Relaxed point defects in La2GeMgO6 (R-3)

Each is one defect in a periodic cell, named by the atoms that it adds and removes. Nearby atoms may have rearranged, and its site needn't be the most stable one. Unless it was free, the lattice is the bulk crystal's, which may come from another functional.

One interstitial Au atom (AuGe7La14Mg7O42, charge +3), loosely relaxed in r2SCAN:
71
Lattice="2.7604 7.9686 -4.4445 8.2812 1.5937 4.4445 5.5208 -6.3749 -4.4445" pbc="T T T"
O 6.648 4.064 -5.702
O 9.51 -0.707 -5.552
O 6.828 -1.158 -5.542
La 8.305 1.563 -5.506
O 9.46 3.669 -5.454
O 5.72 1.524 -5.367
O 11.061 1.576 -5.396
Ge 5.538 -6.265 -4.452
Ge 5.59 3.147 -4.46
Ge 8.276 -1.579 -4.378
Ge 10.957 3.228 -4.401
O 5.323 -4.708 -3.493
O 8.054 0.049 -3.485
O 13.613 0.014 -3.474
O 5.488 4.8 -3.467
O 10.835 4.852 -3.498
La 8.139 -4.705 -3.415
O 4.27 -2.021 -3.362
O 7.085 2.705 -3.405
O 12.528 2.73 -3.426
La 8.245 4.808 -3.357
O 4.211 7.503 -3.376
O 9.754 -2.009 -3.293
La 5.535 0.016 -3.304
La 10.984 0.047 -3.333
La 13.791 4.817 -3.319
O 7.036 7.085 -3.306
O 7.11 -2.488 -3.228
O 9.898 2.312 -3.16
O 15.375 2.354 -3.23
O 4.442 2.309 -3.146
La 3.235 4.385 -2.937
Mg 11.083 6.35 -2.265
Mg 5.5 -3.174 -2.209
Mg 11.02 -3.095 -2.207
Mg 2.767 1.499 -2.211
Mg 8.288 1.578 -2.208
Mg 13.748 1.617 -2.155
Mg 5.513 6.374 -2.208
La 7.797 8.37 -1.477
O 9.34 -3.907 -1.278
O 12.174 0.824 -1.265
O 1.159 0.883 -1.224
O 6.68 0.89 -1.189
O 9.456 5.606 -1.188
O 12.29 -4.296 -1.068
La 2.798 -1.638 -1.081
La 8.253 -1.609 -1.114
La 13.751 -1.568 -1.097
O 4.033 0.418 -1.119
O 9.52 0.425 -1.058
La 11.035 3.141 -1.101
La 5.648 3.11 -1.014
O 6.816 5.247 -1.04
O 12.301 5.232 -0.996
O 11.224 -1.664 -0.857
O 5.729 -1.644 -0.931
O 3.035 3.125 -0.909
O 8.459 3.105 -0.916
O 11.217 7.95 -0.945
Ge 5.512 -0.016 -0.037
Ge 11.035 -0.002 0.013
Ge 8.248 4.667 0.037
Au 9.655 7.171 0.012
O 5.233 1.658 0.934
O 10.844 1.659 0.886
O 6.957 -0.44 1.128
La 8.315 1.561 1.131
O 9.779 4.291 1.095
O 9.899 -0.829 1.292
O 7.107 3.897 1.255

One interstitial Au atom (AuGe7La14Mg7O42, charge +1), loosely relaxed in r2SCAN:
71
Lattice="2.7604 7.9686 -4.4445 8.2812 1.5937 4.4445 5.5208 -6.3749 -4.4445" pbc="T T T"
O 6.648 4.111 -5.678
La 8.301 1.579 -5.554
O 6.842 -1.132 -5.535
O 9.497 -0.648 -5.537
O 5.729 1.582 -5.473
O 11.076 1.641 -5.509
O 9.485 3.714 -5.438
Ge 5.586 3.151 -4.474
Ge 8.287 -1.574 -4.381
Ge 10.981 3.215 -4.409
O 12.556 2.648 -3.482
O 5.329 -4.784 -3.393
La 8.132 -4.727 -3.421
O 4.281 -2.057 -3.383
La 5.526 0.015 -3.352
O 8.003 0.009 -3.437
O 7.083 2.653 -3.45
O 5.493 4.73 -3.385
La 13.853 4.746 -3.352
O 10.824 4.778 -3.398
O 7.065 7.012 -3.352
O 4.263 7.433 -3.44
O 7.115 -2.547 -3.282
O 9.749 -2.02 -3.292
La 11.005 0.041 -3.31
La 8.266 4.788 -3.32
O 4.415 2.247 -3.224
O 9.914 2.246 -3.215
O 15.444 2.391 -3.217
O 13.326 -0.292 -3.143
La 3.212 4.411 -2.961
Mg 5.513 -3.176 -2.213
Mg 11.035 -3.116 -2.232
Mg 2.772 1.509 -2.208
Mg 8.292 1.576 -2.227
Mg 13.753 1.557 -2.203
Mg 5.519 6.371 -2.221
Mg 11.087 6.405 -2.227
La 7.841 8.315 -1.483
O 9.392 -3.849 -1.209
O 4.06 0.412 -1.154
O 6.693 0.953 -1.153
O 9.39 5.615 -1.203
La 2.796 -1.641 -1.131
La 8.28 -1.615 -1.086
La 13.765 -1.565 -1.1
O 9.523 0.456 -1.054
O 12.158 1.045 -1.106
O 1.199 1.151 -1.08
O 8.486 3.2 -1.066
La 10.997 3.207 -1.095
O 12.294 -4.25 -1.044
O 5.804 -1.612 -1.003
O 11.334 -1.555 -1.046
La 5.665 3.129 -1.019
O 6.775 5.31 -0.998
O 12.287 5.309 -0.953
O 3.115 3.164 -0.946
Ge 5.518 -0.027 -0.062
Ge 0.064 0.077 -0.056
Ge 11.043 -0.006 0.002
Au 9.658 7.187 0.022
Ge 8.223 4.701 0.057
O 10.754 1.543 1.049
O 5.161 1.606 0.951
O 9.796 4.235 1.042
O 9.925 -1.059 1.109
O 6.96 -0.468 1.095
La 8.327 1.551 1.107
O 7.087 3.614 1.073
O 8.757 0.276 3.15

One interstitial Au atom (AuGe7La14Mg7O42, charge -1), loosely relaxed in r2SCAN:
71
Lattice="2.7604 7.9686 -4.4445 8.2812 1.5937 4.4445 5.5208 -6.3749 -4.4445" pbc="T T T"
O 9.446 1.015 -7.54
O 6.912 -1.067 -5.659
O 9.625 3.774 -5.627
La 8.294 1.535 -5.534
O 5.888 1.613 -5.485
O 6.795 4.117 -5.45
O 9.572 -0.624 -5.389
O 11.201 1.659 -5.428
La 13.528 1.921 -5.169
Ge 8.27 -1.602 -4.442
Ge 5.456 3.154 -4.448
Ge 10.92 3.247 -4.385
O 6.479 7.288 -3.691
O 7.026 -2.607 -3.468
O 4.106 2.214 -3.541
O 5.213 -4.803 -3.409
O 4.382 -1.996 -3.391
O 7.913 -0.043 -3.383
O 13.397 0.017 -3.418
O 9.592 2.28 -3.445
O 15.184 2.254 -3.441
La 8.11 4.504 -3.396
O 5.157 4.706 -3.408
La 8.175 -4.833 -3.318
La 10.968 -0.019 -3.284
La 5.494 0.081 -3.341
O 10.625 4.749 -3.339
La 13.901 4.697 -3.26
La 2.723 4.8 -3.345
O 9.631 -2.074 -3.223
O 6.766 2.57 -3.206
O 12.283 2.647 -3.167
Au 9.089 6.96 -2.672
Mg 11.426 6.387 -2.281
Mg 5.519 -3.15 -2.241
Mg 11.004 -3.139 -2.217
Mg 8.232 1.539 -2.151
Mg 2.703 1.619 -2.242
Mg 5.483 6.374 -2.243
Mg 13.772 1.576 -2.142
O 4.17 0.642 -1.368
O 9.746 0.504 -1.254
O 6.905 5.286 -1.284
O 12.439 -4.229 -1.205
La 8.204 -1.616 -1.167
La 2.848 -1.532 -1.209
O 12.454 5.184 -1.237
La 13.826 -1.592 -1.058
O 5.734 -1.512 -1.077
O 11.448 -1.516 -1.103
La 5.467 3.208 -1.069
La 10.984 3.2 -1.103
O 3.069 3.253 -1.084
O 6.706 1.071 -0.956
O 12.3 1.073 -0.977
O 8.572 3.232 -1.042
O 11.439 7.974 -0.985
O 9.558 -3.822 -0.912
O 1.32 0.944 -0.923
O 9.696 5.692 -0.863
Ge 11.108 -0.006 -0.004
Ge 5.339 0.103 -0.038
Ge 8.229 4.83 -0.017
Ge 11.038 9.531 0.002
O 8.214 -0.403 0.651
O 6.884 3.898 0.931
O 5.024 1.714 0.984
O 10.65 1.507 1.071
La 8.229 1.72 1.096
O 10.355 -1.19 1.237
O 9.524 4.247 1.265

One interstitial Au atom (AuGe7La14Mg7O42, charge -3), loosely relaxed in r2SCAN:
71
Lattice="2.7604 7.9686 -4.4445 8.2812 1.5937 4.4445 5.5208 -6.3749 -4.4445" pbc="T T T"
Ge 8.304 1.626 -8.819
O 9.274 -0.481 -5.649
O 6.656 4.181 -5.55
O 5.822 1.649 -5.453
La 13.367 2.146 -5.498
O 6.717 -1.059 -5.425
La 8.338 1.68 -5.441
O 11.011 1.767 -5.435
O 9.498 3.987 -5.196
Ge 8.279 -1.546 -4.462
Ge 5.49 3.179 -4.405
Ge 10.842 3.379 -4.072
O 11.814 5.032 -4.02
O 4.383 -2.217 -3.53
O 9.842 -2.027 -3.501
La 8.158 -4.777 -3.35
La 5.503 -0.035 -3.372
O 8.028 -0.034 -3.391
O 7.022 2.714 -3.365
O 5.291 4.766 -3.362
O 4.31 7.402 -3.411
O 7.144 -2.54 -3.26
La 11.065 0.034 -3.295
O 9.787 2.016 -3.275
O 12.426 2.71 -3.296
La 8.033 4.891 -3.328
O 4.412 2.177 -3.229
O 15.427 2.245 -3.241
La 2.818 4.845 -3.241
La 13.952 4.837 -3.18
O 5.485 -4.88 -3.135
O 13.367 -0.061 -3.1
O 7.145 7.161 -3.126
O 10.115 4.361 -2.614
Mg 11.254 6.21 -2.521
Mg 11.068 -3.085 -2.262
Mg 5.534 -3.142 -2.166
Mg 8.221 1.526 -2.167
Mg 13.77 1.636 -2.175
Mg 2.776 1.627 -2.116
Mg 5.452 6.426 -2.126
O 9.427 -3.943 -1.705
O 6.511 0.828 -1.389
La 8.354 -1.648 -1.284
La 13.769 -1.551 -1.156
O 5.404 -1.524 -1.066
O 11.185 -1.456 -1.101
La 5.513 3.066 -1.087
O 3.012 3.321 -1.068
Au 9.332 6.348 -1.072
O 11.508 8.257 -1.131
La 2.791 -1.508 -1.026
O 12.147 1.118 -1.008
O 1.135 1.15 -1.026
O 12.269 5.244 -0.987
O 9.508 0.541 -0.863
O 6.392 5.215 -0.886
O 12.285 -4.043 -0.818
O 3.96 0.701 -0.797
O 8.227 2.863 -0.785
La 10.851 3.153 -0.841
Ge 5.568 -0.01 -0.004
Ge 8.122 4.635 0.044
Ge 11.068 0.011 0.067
O 7.215 -0.706 0.642
O 5.739 1.541 1.027
O 9.909 4.263 1.144
La 8.265 1.482 1.235
O 10.924 1.534 1.249
O 10.146 -0.885 1.391
O 7.207 3.76 1.364

One interstitial Au atom (AuGe7La14Mg7O42, charge -2, atomic moments summing to 0.8 μB), loosely relaxed in r2SCAN:
71
Lattice="2.7604 7.9686 -4.4445 8.2812 1.5937 4.4445 5.5208 -6.3749 -4.4445" pbc="T T T"
Ge 8.279 1.601 -8.829
O 9.304 -0.506 -5.633
O 5.805 1.656 -5.463
La 13.36 2.139 -5.524
O 6.656 4.195 -5.539
O 6.72 -1.057 -5.417
La 8.335 1.668 -5.434
O 11.007 1.752 -5.445
O 9.497 3.982 -5.202
Ge 8.274 -1.553 -4.45
Ge 5.489 3.181 -4.402
Ge 10.856 3.385 -4.095
O 11.84 5.032 -4.045
O 4.387 -2.212 -3.534
O 9.846 -2.036 -3.508
La 8.147 -4.792 -3.356
La 5.509 -0.022 -3.355
O 8.042 -0.03 -3.378
O 7.017 2.694 -3.374
O 4.295 7.353 -3.447
O 7.145 -2.542 -3.254
La 11.037 0.046 -3.283
O 9.795 2.038 -3.272
O 12.435 2.695 -3.32
O 5.305 4.749 -3.327
La 8.038 4.867 -3.342
O 4.393 2.19 -3.232
O 15.42 2.221 -3.24
La 2.835 4.84 -3.205
La 13.961 4.827 -3.172
O 5.495 -4.892 -3.147
O 13.381 -0.109 -3.099
O 7.148 7.149 -3.125
O 10.143 4.39 -2.628
Mg 11.284 6.193 -2.548
Mg 5.532 -3.141 -2.164
Mg 11.053 -3.086 -2.249
Mg 8.229 1.569 -2.156
Mg 13.772 1.621 -2.178
Mg 2.763 1.627 -2.127
Mg 5.471 6.417 -2.125
O 9.409 -3.967 -1.708
La 8.339 -1.631 -1.277
O 6.545 0.861 -1.343
O 11.371 8.191 -1.151
La 13.762 -1.569 -1.116
O 5.416 -1.508 -1.072
O 11.167 -1.435 -1.113
O 1.115 1.087 -1.063
La 5.511 3.085 -1.075
O 2.987 3.315 -1.075
Au 9.371 6.312 -1.074
La 2.767 -1.507 -1.039
O 12.148 1.106 -1.032
O 12.267 5.272 -0.977
La 10.889 3.15 -0.87
O 6.495 5.234 -0.868
O 12.258 -4.04 -0.802
O 9.492 0.583 -0.846
O 3.961 0.7 -0.803
O 8.274 3.028 -0.841
Ge 5.563 -0.003 0.007
Ge 11.07 0.021 0.063
Ge 8.132 4.693 0.124
O 7.196 -0.711 0.706
O 5.737 1.54 1.045
O 9.845 4.253 1.122
La 8.272 1.507 1.209
O 10.938 1.54 1.238
O 10.151 -0.872 1.39
O 7.198 3.746 1.363

One interstitial Au atom (AuGe7La14Mg7O42, atomic moments summing to 0.9 μB), loosely relaxed in r2SCAN:
71
Lattice="2.7604 7.9686 -4.4445 8.2812 1.5937 4.4445 5.5208 -6.3749 -4.4445" pbc="T T T"
O 9.518 1.06 -7.564
O 6.896 -1.075 -5.635
La 8.302 1.517 -5.553
O 9.619 3.745 -5.614
O 5.885 1.614 -5.479
O 6.787 4.136 -5.458
O 9.572 -0.632 -5.408
O 11.244 1.649 -5.421
La 13.574 1.919 -5.123
Ge 5.461 3.157 -4.451
Ge 8.273 -1.608 -4.435
Ge 10.94 3.23 -4.387
Ge 2.77 7.954 -4.437
O 6.59 7.228 -3.678
O 4.126 2.216 -3.532
O 5.214 -4.79 -3.414
O 7.037 -2.608 -3.439
O 4.328 -2.006 -3.355
O 7.93 -0.052 -3.385
O 13.393 0.023 -3.412
La 5.503 0.074 -3.364
O 9.639 2.245 -3.421
O 15.227 2.261 -3.402
La 8.138 4.45 -3.413
O 5.167 4.702 -3.397
La 8.19 -4.82 -3.314
La 10.968 -0.025 -3.267
O 10.632 4.742 -3.349
La 13.898 4.749 -3.262
La 2.733 4.8 -3.33
O 9.647 -2.092 -3.231
O 6.79 2.567 -3.224
O 12.33 2.676 -3.174
Au 8.999 6.953 -2.724
Mg 2.701 1.631 -2.253
Mg 11.018 -3.155 -2.223
Mg 5.524 -3.144 -2.232
Mg 8.237 1.525 -2.155
Mg 5.51 6.381 -2.239
Mg 11.349 6.379 -2.224
Mg 13.772 1.581 -2.132
O 4.123 0.609 -1.396
O 6.936 5.298 -1.301
O 12.442 -4.239 -1.203
La 8.247 -1.645 -1.152
La 2.812 -1.542 -1.206
O 9.668 0.441 -1.196
O 12.455 5.203 -1.232
La 13.824 -1.591 -1.056
O 5.784 -1.487 -1.075
O 11.443 -1.529 -1.089
O 3.07 3.248 -1.075
La 5.467 3.243 -1.087
La 11.003 3.21 -1.106
O 6.685 1.092 -0.995
O 12.262 1.058 -1.003
O 8.59 3.235 -1.047
O 11.438 7.975 -0.959
O 9.559 -3.83 -0.932
O 1.312 0.957 -0.943
O 9.675 5.739 -0.872
Ge 5.332 0.133 -0.132
Ge 11.086 -0.006 0
Ge 8.24 4.843 -0.022
O 7.978 -0.406 0.757
O 6.897 3.896 0.923
O 10.638 1.53 1.048
O 5.062 1.666 0.974
La 8.248 1.772 1.091
O 10.218 -1.155 1.183
O 9.537 4.267 1.253

One interstitial Au atom (AuGe7La14Mg7O42, charge +2, atomic moments summing to 0.9 μB), relaxed in r2SCAN:
71
Lattice="2.7604 7.9686 -4.4445 8.2812 1.5937 4.4445 5.5208 -6.3749 -4.4445" pbc="T T T"
O 6.655 4.039 -5.705
O 6.839 -1.151 -5.552
O 9.513 -0.705 -5.557
La 8.294 1.568 -5.522
O 9.478 3.667 -5.474
O 11.076 1.57 -5.385
O 5.695 1.516 -5.342
Ge 5.582 3.147 -4.456
Ge 5.537 -6.266 -4.442
Ge 8.284 -1.568 -4.379
Ge 10.965 3.227 -4.405
O 5.35 -4.66 -3.525
O 8.054 0.063 -3.496
O 5.471 4.803 -3.476
O 10.856 4.859 -3.521
La 8.131 -4.703 -3.406
O 13.532 -0.056 -3.427
O 7.068 2.707 -3.386
O 12.529 2.725 -3.425
O 4.221 7.519 -3.357
O 4.257 -2.015 -3.342
O 9.758 -2.001 -3.29
La 5.529 0.01 -3.319
La 11.001 0.051 -3.321
La 8.253 4.804 -3.34
La 13.813 4.801 -3.333
O 7.035 7.079 -3.304
O 7.116 -2.463 -3.221
O 9.893 2.334 -3.157
O 15.382 2.486 -3.171
O 4.429 2.311 -3.141
La 3.211 4.398 -2.948
Mg 5.502 -3.169 -2.213
Mg 11.021 -3.1 -2.214
Mg 2.766 1.504 -2.204
Mg 8.286 1.573 -2.204
Mg 13.761 1.616 -2.176
Mg 5.514 6.374 -2.209
Mg 11.069 6.351 -2.243
La 7.815 8.352 -1.468
O 9.355 -3.907 -1.279
O 1.163 0.939 -1.197
O 6.672 0.866 -1.196
O 12.174 0.868 -1.229
O 9.448 5.476 -1.246
O 12.289 -4.286 -1.075
La 2.786 -1.643 -1.093
La 8.258 -1.602 -1.098
La 13.756 -1.567 -1.131
O 4.03 0.407 -1.127
O 9.532 0.419 -1.076
La 11.014 3.163 -1.087
O 6.806 5.227 -1.06
La 5.656 3.106 -1.013
O 12.3 5.241 -0.993
O 11.298 8.022 -0.99
O 5.732 -1.658 -0.921
O 11.256 -1.647 -0.888
O 3.04 3.136 -0.906
O 8.437 3.062 -0.889
Ge 5.503 -0.026 -0.038
Ge 11.035 -0.002 0.013
Ge 8.249 4.669 0.026
Au 9.656 7.17 0.014
O 5.227 1.645 0.931
O 10.813 1.644 0.916
O 6.948 -0.447 1.135
O 9.78 4.282 1.102
La 8.31 1.562 1.159
O 7.103 3.84 1.226
O 9.897 -0.87 1.257
